Relaxed structures from a DFT study of SiMe3(OH) adsorbed on Ru(0001), with a quarter layer of O in hcp hollows (2×2)

They can include metastable forms and reference structures, such as a clean host or a free molecule. Learned potentials proposed many of the starting structures, and made any amorphous part.

A slab (C3H10O5Ru64Si), relaxed in r2SCAN+rVV10 with the first 32 atoms held:
83
Lattice="10.788 0 0 -5.394 9.3427 0 0 0 28" pbc="T T F"
Ru 0 1.557 5
Ru 2.697 1.557 5
Ru 5.394 1.557 5
Ru 8.091 1.557 5
Ru -1.349 3.893 5
Ru 1.349 3.893 5
Ru 4.045 3.893 5
Ru 6.743 3.893 5
Ru -2.697 6.229 5
Ru 0 6.229 5
Ru 2.697 6.229 5
Ru 5.394 6.229 5
Ru -4.045 8.564 5
Ru -1.349 8.564 5
Ru 1.349 8.564 5
Ru 4.045 8.564 5
Ru 1.349 0.779 7.126
Ru 4.045 0.779 7.126
Ru 6.743 0.779 7.126
Ru 9.44 0.779 7.126
Ru 0 3.114 7.126
Ru 2.697 3.114 7.126
Ru 5.394 3.114 7.126
Ru 8.091 3.114 7.126
Ru -1.349 5.45 7.126
Ru 1.349 5.45 7.126
Ru 4.045 5.45 7.126
Ru 6.743 5.45 7.126
Ru -2.697 7.786 7.126
Ru 0 7.786 7.126
Ru 2.697 7.786 7.126
Ru 5.394 7.786 7.126
Ru 0.006 1.553 9.217
Ru 5.402 1.552 9.216
Ru -2.691 6.226 9.211
Ru 2.704 6.227 9.214
Ru 2.701 1.534 9.276
Ru 8.097 1.526 9.274
Ru -1.321 3.904 9.273
Ru 1.327 3.901 9.268
Ru 4.071 3.898 9.271
Ru 6.719 3.908 9.269
Ru 0 6.202 9.266
Ru 5.402 6.202 9.269
Ru -4.018 8.576 9.272
Ru -1.373 8.58 9.267
Ru 1.379 8.573 9.272
Ru 4.019 8.578 9.27
Ru 2.7 3.127 11.309
Ru 8.09 3.112 11.268
Ru 1.262 5.42 11.337
Ru 4.142 5.413 11.344
Ru 0.001 7.788 11.265
Ru 5.393 7.787 11.266
Ru 1.428 0.722 11.357
Ru 3.976 0.727 11.353
Ru 6.83 0.725 11.368
Ru 9.362 0.731 11.368
Ru -0.014 3.203 11.356
Ru 5.41 3.203 11.353
Ru -1.264 5.404 11.362
Ru 6.667 5.409 11.362
Ru -2.697 7.873 11.36
Ru 2.697 7.861 11.374
O 0.009 1.559 12.494
O 5.399 1.557 12.495
O -2.691 6.225 12.496
O 2.701 6.178 12.527
O 2.664 3.443 13.505
H 2.608 4.414 13.549
H 3.451 0.432 14.227
H 1.721 0.708 14.484
H 5.463 2.694 14.738
C 2.719 0.921 14.875
Si 3.015 2.741 15.019
C 4.773 3.158 15.447
H 4.94 4.238 15.425
H 2.797 0.462 15.865
H 0.785 3.324 15.902
C 1.815 3.546 16.191
H 1.935 4.633 16.2
H 5.025 2.803 16.45
H 1.964 3.193 17.213

A slab (C3H10O5Ru64Si), relaxed in r2SCAN+rVV10 with the first 32 atoms held:
83
Lattice="10.788 0 0 -5.394 9.3427 0 0 0 28" pbc="T T F"
Ru 0 1.557 5
Ru 2.697 1.557 5
Ru 5.394 1.557 5
Ru 8.091 1.557 5
Ru -1.349 3.893 5
Ru 1.349 3.893 5
Ru 4.045 3.893 5
Ru 6.743 3.893 5
Ru -2.697 6.229 5
Ru 0 6.229 5
Ru 2.697 6.229 5
Ru 5.394 6.229 5
Ru -4.045 8.564 5
Ru -1.349 8.564 5
Ru 1.349 8.564 5
Ru 4.045 8.564 5
Ru 1.349 0.779 7.126
Ru 4.045 0.779 7.126
Ru 6.743 0.779 7.126
Ru 9.44 0.779 7.126
Ru 0 3.114 7.126
Ru 2.697 3.114 7.126
Ru 5.394 3.114 7.126
Ru 8.091 3.114 7.126
Ru -1.349 5.45 7.126
Ru 1.349 5.45 7.126
Ru 4.045 5.45 7.126
Ru 6.743 5.45 7.126
Ru -2.697 7.786 7.126
Ru 0 7.786 7.126
Ru 2.697 7.786 7.126
Ru 5.394 7.786 7.126
Ru 0.009 1.552 9.216
Ru 5.399 1.552 9.214
Ru -2.69 6.226 9.217
Ru 2.703 6.224 9.211
Ru 2.705 1.527 9.273
Ru 8.099 1.533 9.271
Ru -1.327 3.901 9.275
Ru 1.323 3.907 9.267
Ru 4.069 3.907 9.267
Ru 6.725 3.907 9.268
Ru 0.003 6.199 9.271
Ru 5.398 6.2 9.273
Ru -4.015 8.576 9.274
Ru -1.373 8.581 9.27
Ru 1.376 8.571 9.269
Ru 4.021 8.578 9.269
Ru 6.823 0.714 11.344
Ru 2.696 3.113 11.265
Ru 8.082 3.106 11.309
Ru 5.377 3.205 11.337
Ru -0.002 7.787 11.266
Ru 5.396 7.788 11.268
Ru 1.439 0.73 11.368
Ru 3.981 0.742 11.374
Ru 9.37 0.721 11.353
Ru 0.01 3.201 11.352
Ru -1.26 5.41 11.357
Ru 1.273 5.407 11.359
Ru 4.128 5.401 11.362
Ru 6.659 5.418 11.356
Ru -2.694 7.877 11.368
Ru 2.695 7.872 11.362
O 0.003 1.554 12.495
O 5.44 1.579 12.527
O -2.694 6.22 12.494
O 2.703 6.225 12.495
H 6.923 2.542 13.549
O 7.791 2.979 13.504
H 0.001 3.826 14.226
H -1.116 5.175 14.486
H 9.865 0.946 14.732
C -0.792 4.206 14.875
Si 8.578 3.027 15.017
H 8.268 0.606 15.41
C 9.112 1.3 15.439
H -0.356 4.37 15.865
H 6.945 4.65 15.906
H 6.403 2.994 16.205
C 7.278 3.65 16.192
H 9.541 1.259 16.444
H 7.662 3.702 17.214

A slab (C3H10O5Ru64Si), relaxed in r2SCAN+rVV10 with the first 32 atoms held:
83
Lattice="10.788 0 0 -5.394 9.3427 0 0 0 28" pbc="T T F"
Ru 0 1.557 5
Ru 2.697 1.557 5
Ru 5.394 1.557 5
Ru 8.091 1.557 5
Ru -1.349 3.893 5
Ru 1.349 3.893 5
Ru 4.045 3.893 5
Ru 6.743 3.893 5
Ru -2.697 6.229 5
Ru 0 6.229 5
Ru 2.697 6.229 5
Ru 5.394 6.229 5
Ru -4.045 8.564 5
Ru -1.349 8.564 5
Ru 1.349 8.564 5
Ru 4.045 8.564 5
Ru 1.349 0.779 7.126
Ru 4.045 0.779 7.126
Ru 6.743 0.779 7.126
Ru 9.44 0.779 7.126
Ru 0 3.114 7.126
Ru 2.697 3.114 7.126
Ru 5.394 3.114 7.126
Ru 8.091 3.114 7.126
Ru -1.349 5.45 7.126
Ru 1.349 5.45 7.126
Ru 4.045 5.45 7.126
Ru 6.743 5.45 7.126
Ru -2.697 7.786 7.126
Ru 0 7.786 7.126
Ru 2.697 7.786 7.126
Ru 5.394 7.786 7.126
Ru 0.005 1.552 9.214
Ru 5.403 1.552 9.216
Ru -2.691 6.224 9.211
Ru 2.704 6.226 9.217
Ru 2.705 1.533 9.272
Ru 8.099 1.526 9.272
Ru -1.325 3.907 9.267
Ru 1.331 3.907 9.268
Ru 4.067 3.901 9.275
Ru 6.717 3.907 9.267
Ru 0.004 6.2 9.273
Ru 5.398 6.199 9.271
Ru -4.018 8.571 9.269
Ru -1.373 8.577 9.269
Ru 1.379 8.576 9.274
Ru 4.021 8.581 9.27
Ru 1.429 0.714 11.345
Ru 2.688 3.106 11.309
Ru 8.09 3.113 11.265
Ru -0.017 3.204 11.337
Ru 0.002 7.788 11.268
Ru 5.392 7.786 11.266
Ru 3.977 0.721 11.353
Ru 6.833 0.73 11.368
Ru 9.375 0.742 11.374
Ru 5.404 3.201 11.352
Ru -1.266 5.401 11.362
Ru 1.265 5.417 11.356
Ru 4.134 5.41 11.357
Ru 6.667 5.407 11.36
Ru -2.699 7.872 11.362
Ru 2.7 7.877 11.368
O 0.046 1.579 12.527
O 5.397 1.553 12.495
O -2.691 6.225 12.495
O 2.701 6.219 12.494
H 1.527 2.551 13.549
O 2.398 2.983 13.505
H 5.423 3.752 14.225
H 4.336 5.126 14.486
H 4.428 0.891 14.709
C 4.638 4.149 14.873
Si 3.193 3.002 15.013
H 2.823 0.587 15.388
C 3.685 1.259 15.421
H 5.075 4.302 15.864
H 1.607 4.659 15.925
H 1.023 3.016 16.213
C 1.915 3.648 16.201
H 4.115 1.198 16.424
H 2.307 3.68 17.221

A slab (C3H10O5Ru64Si), relaxed in r2SCAN+rVV10 with the first 32 atoms held:
83
Lattice="10.788 0 0 -5.394 9.3427 0 0 0 28" pbc="T T F"
Ru 0 1.557 5
Ru 2.697 1.557 5
Ru 5.394 1.557 5
Ru 8.091 1.557 5
Ru -1.349 3.893 5
Ru 1.349 3.893 5
Ru 4.045 3.893 5
Ru 6.743 3.893 5
Ru -2.697 6.229 5
Ru 0 6.229 5
Ru 2.697 6.229 5
Ru 5.394 6.229 5
Ru -4.045 8.564 5
Ru -1.349 8.564 5
Ru 1.349 8.564 5
Ru 4.045 8.564 5
Ru 1.349 0.779 7.126
Ru 4.045 0.779 7.126
Ru 6.743 0.779 7.126
Ru 9.44 0.779 7.126
Ru 0 3.114 7.126
Ru 2.697 3.114 7.126
Ru 5.394 3.114 7.126
Ru 8.091 3.114 7.126
Ru -1.349 5.45 7.126
Ru 1.349 5.45 7.126
Ru 4.045 5.45 7.126
Ru 6.743 5.45 7.126
Ru -2.697 7.786 7.126
Ru 0 7.786 7.126
Ru 2.697 7.786 7.126
Ru 5.394 7.786 7.126
Ru 0.006 1.553 9.216
Ru 5.403 1.552 9.213
Ru -2.689 6.224 9.211
Ru 2.704 6.226 9.217
Ru 2.699 1.533 9.272
Ru 8.094 1.526 9.272
Ru -1.32 3.904 9.27
Ru 1.33 3.904 9.272
Ru 4.067 3.904 9.271
Ru 6.722 3.91 9.263
Ru 0.005 6.199 9.271
Ru 5.399 6.2 9.274
Ru -4.018 8.574 9.273
Ru -1.373 8.575 9.265
Ru 1.377 8.577 9.273
Ru 4.019 8.579 9.271
Ru 3.975 0.719 11.342
Ru 2.706 3.106 11.309
Ru 8.091 3.113 11.265
Ru 5.413 3.205 11.336
Ru 0.002 7.787 11.266
Ru 5.392 7.787 11.269
Ru 1.427 0.716 11.356
Ru 6.816 0.737 11.375
Ru 9.358 0.735 11.367
Ru -0.009 3.2 11.352
Ru -1.263 5.401 11.36
Ru 1.27 5.415 11.354
Ru 4.138 5.412 11.358
Ru 6.669 5.405 11.361
Ru -2.695 7.872 11.363
Ru 2.694 7.878 11.368
O 0.01 1.554 12.495
O 5.361 1.58 12.527
O -2.69 6.225 12.495
O 2.708 6.22 12.494
O 2.993 2.98 13.506
H 3.862 2.544 13.551
H -0.01 3.811 14.226
H 1.1 5.167 14.48
H 0.932 0.937 14.737
C 0.781 4.198 14.873
Si 2.206 3.027 15.018
H 2.532 0.609 15.417
C 1.683 1.298 15.444
H 0.346 4.363 15.863
H 3.827 4.662 15.906
H 4.381 3.011 16.207
C 3.501 3.66 16.194
H 1.253 1.255 16.448
H 3.116 3.71 17.215

A slab (C3H10O5Ru64Si), relaxed in r2SCAN+rVV10 with the first 32 atoms held:
83
Lattice="10.788 0 0 -5.394 9.3427 0 0 0 28" pbc="T T F"
Ru 0 1.557 5
Ru 2.697 1.557 5
Ru 5.394 1.557 5
Ru 8.091 1.557 5
Ru -1.349 3.893 5
Ru 1.349 3.893 5
Ru 4.045 3.893 5
Ru 6.743 3.893 5
Ru -2.697 6.229 5
Ru 0 6.229 5
Ru 2.697 6.229 5
Ru 5.394 6.229 5
Ru -4.045 8.564 5
Ru -1.349 8.564 5
Ru 1.349 8.564 5
Ru 4.045 8.564 5
Ru 1.349 0.779 7.126
Ru 4.045 0.779 7.126
Ru 6.743 0.779 7.126
Ru 9.44 0.779 7.126
Ru 0 3.114 7.126
Ru 2.697 3.114 7.126
Ru 5.394 3.114 7.126
Ru 8.091 3.114 7.126
Ru -1.349 5.45 7.126
Ru 1.349 5.45 7.126
Ru 4.045 5.45 7.126
Ru 6.743 5.45 7.126
Ru -2.697 7.786 7.126
Ru 0 7.786 7.126
Ru 2.697 7.786 7.126
Ru 5.394 7.786 7.126
Ru 0.007 1.553 9.215
Ru 5.401 1.553 9.214
Ru -2.691 6.225 9.214
Ru 2.704 6.224 9.215
Ru 2.702 1.529 9.275
Ru 8.096 1.527 9.27
Ru -1.321 3.904 9.27
Ru 1.325 3.907 9.271
Ru 4.074 3.902 9.272
Ru 6.717 3.908 9.269
Ru 0.005 6.199 9.272
Ru 5.4 6.2 9.273
Ru -4.018 8.575 9.273
Ru -1.374 8.579 9.27
Ru 1.377 8.575 9.271
Ru 4.02 8.578 9.268
Ru 2.699 3.115 11.304
Ru 8.092 3.113 11.265
Ru -0.001 7.786 11.266
Ru 5.393 7.789 11.267
Ru 1.428 0.721 11.359
Ru 3.974 0.724 11.354
Ru 6.829 0.729 11.363
Ru 9.361 0.733 11.362
Ru -0.015 3.199 11.351
Ru 5.406 3.202 11.355
Ru -1.265 5.4 11.362
Ru 1.266 5.417 11.355
Ru 4.136 5.411 11.355
Ru 6.667 5.406 11.362
Ru -2.698 7.874 11.364
Ru 2.697 7.874 11.363
O 0.001 1.552 12.516
O 5.4 1.551 12.488
O -2.689 6.225 12.492
O 2.701 6.222 12.491
H 2.046 3.296 13.163
H 3.406 2.263 13.89
C 2.808 3.169 13.984
H 3.44 4.055 14.044
H 0.312 1.508 14.412
H -0.073 4.568 14.446
O 0.736 1.649 15.27
Si 1.594 3.037 15.44
C 0.511 4.55 15.372
H 1.103 5.469 15.4
H -0.194 4.574 16.206
H 3.202 2.033 17.014
C 2.539 2.9 17.029
H 3.144 3.79 17.212
H 1.851 2.782 17.868

A slab (C3H10O5Ru64Si), relaxed in rev-vdW-DF2 with the first 32 atoms held:
83
Lattice="10.8452 0 0 -5.4226 9.3922 0 0 0 28.1484" pbc="T T F"
Ru 0 1.565 5.027
Ru 2.711 1.565 5.027
Ru 5.423 1.565 5.027
Ru 8.134 1.565 5.027
Ru -1.356 3.914 5.027
Ru 1.356 3.914 5.027
Ru 4.066 3.914 5.027
Ru 6.779 3.914 5.027
Ru -2.711 6.262 5.027
Ru 0 6.262 5.027
Ru 2.711 6.262 5.027
Ru 5.423 6.262 5.027
Ru -4.066 8.609 5.027
Ru -1.356 8.609 5.027
Ru 1.356 8.609 5.027
Ru 4.066 8.609 5.027
Ru 1.356 0.783 7.164
Ru 4.066 0.783 7.164
Ru 6.779 0.783 7.164
Ru 9.49 0.783 7.164
Ru 0 3.131 7.164
Ru 2.711 3.131 7.164
Ru 5.423 3.131 7.164
Ru 8.134 3.131 7.164
Ru -1.356 5.479 7.164
Ru 1.356 5.479 7.164
Ru 4.066 5.479 7.164
Ru 6.779 5.479 7.164
Ru -2.711 7.827 7.164
Ru 0 7.827 7.164
Ru 2.711 7.827 7.164
Ru 5.423 7.827 7.164
Ru 2.715 1.545 9.324
Ru 8.138 1.536 9.321
Ru 0.005 1.561 9.268
Ru 5.43 1.561 9.266
Ru -1.331 3.924 9.32
Ru 1.336 3.921 9.316
Ru 4.089 3.918 9.319
Ru 6.756 3.927 9.315
Ru -0.001 6.236 9.313
Ru 5.43 6.237 9.315
Ru -2.705 6.259 9.263
Ru 2.718 6.261 9.265
Ru -4.042 8.621 9.318
Ru -1.379 8.625 9.314
Ru 1.383 8.618 9.319
Ru 4.042 8.622 9.317
Ru 8.132 3.128 11.33
Ru 0.001 7.829 11.327
Ru 5.421 7.828 11.328
Ru 1.433 0.727 11.416
Ru 3.999 0.732 11.412
Ru 6.864 0.73 11.427
Ru 9.412 0.736 11.427
Ru 2.713 3.143 11.375
Ru -0.015 3.217 11.415
Ru 5.439 3.217 11.411
Ru -1.273 5.433 11.421
Ru 4.162 5.444 11.403
Ru 6.705 5.439 11.421
Ru 1.27 5.452 11.396
Ru -2.712 7.912 11.419
Ru 2.71 7.898 11.434
O 0.008 1.567 12.56
O 5.426 1.564 12.56
O 2.716 6.209 12.595
O -2.705 6.258 12.563
O 2.676 3.474 13.577
H 2.628 4.456 13.614
H 3.24 0.419 14.338
H 1.528 0.814 14.652
H 5.432 2.536 14.854
C 2.558 0.965 15.009
Si 2.98 2.772 15.12
H 5.019 4.143 15.503
C 4.77 3.072 15.55
H 2.643 0.511 16.01
H 0.778 3.54 15.977
C 1.828 3.693 16.27
H 2.03 4.776 16.261
H 4.989 2.721 16.572
H 1.947 3.344 17.308

A slab (C3H10O5Ru64Si), relaxed in vdW-DF2 with the first 32 atoms held:
83
Lattice="11.1785 0 0 -5.5893 9.6809 0 0 0 29.0136" pbc="T T F"
Ru 0 1.613 5.181
Ru 2.795 1.613 5.181
Ru 5.589 1.613 5.181
Ru 8.384 1.613 5.181
Ru -1.398 4.034 5.181
Ru 1.398 4.034 5.181
Ru 4.191 4.034 5.181
Ru 6.987 4.034 5.181
Ru -2.795 6.455 5.181
Ru 0 6.455 5.181
Ru 2.795 6.455 5.181
Ru 5.589 6.455 5.181
Ru -4.191 8.874 5.181
Ru -1.398 8.874 5.181
Ru 1.398 8.874 5.181
Ru 4.191 8.874 5.181
Ru 1.398 0.807 7.384
Ru 4.191 0.807 7.384
Ru 6.987 0.807 7.384
Ru 9.782 0.807 7.384
Ru 0 3.227 7.384
Ru 2.795 3.227 7.384
Ru 5.589 3.227 7.384
Ru 8.384 3.227 7.384
Ru -1.398 5.647 7.384
Ru 1.398 5.647 7.384
Ru 4.191 5.647 7.384
Ru 6.987 5.647 7.384
Ru -2.795 8.068 7.384
Ru 0 8.068 7.384
Ru 2.795 8.068 7.384
Ru 5.589 8.068 7.384
Ru 0.005 1.61 9.544
Ru 5.596 1.609 9.543
Ru -2.789 6.452 9.538
Ru 2.8 6.453 9.542
Ru 2.798 1.591 9.618
Ru 8.389 1.577 9.611
Ru -1.367 4.047 9.609
Ru 1.374 4.043 9.608
Ru 4.218 4.04 9.611
Ru 6.959 4.05 9.603
Ru -0.001 6.423 9.603
Ru 5.597 6.423 9.604
Ru -4.162 8.889 9.608
Ru -1.426 8.893 9.602
Ru 1.431 8.885 9.609
Ru 4.161 8.889 9.605
Ru 2.797 3.24 11.722
Ru 8.382 3.224 11.669
Ru 0 8.07 11.667
Ru 5.587 8.069 11.668
Ru 1.488 0.742 11.77
Ru 4.11 0.746 11.767
Ru 7.087 0.744 11.784
Ru 9.69 0.751 11.783
Ru -0.017 3.33 11.771
Ru 5.607 3.331 11.766
Ru -1.303 5.594 11.777
Ru 1.296 5.612 11.751
Ru 4.304 5.605 11.757
Ru 6.901 5.601 11.776
Ru -2.796 8.168 11.774
Ru 2.793 8.156 11.79
O 0.008 1.613 12.902
O 5.594 1.612 12.902
O 2.8 6.4 12.934
O -2.788 6.451 12.907
O 2.771 3.601 14.048
H 2.735 4.577 14.079
H 3.156 0.514 14.821
H 1.488 1.014 15.148
H 5.502 2.496 15.274
C 2.521 1.096 15.495
Si 3.067 2.886 15.599
C 4.898 3.055 15.993
H 5.216 4.102 15.963
H 2.585 0.636 16.487
H 0.945 3.788 16.551
C 2.005 3.874 16.802
H 2.269 4.936 16.791
H 5.115 2.671 16.995
H 2.14 3.514 17.826
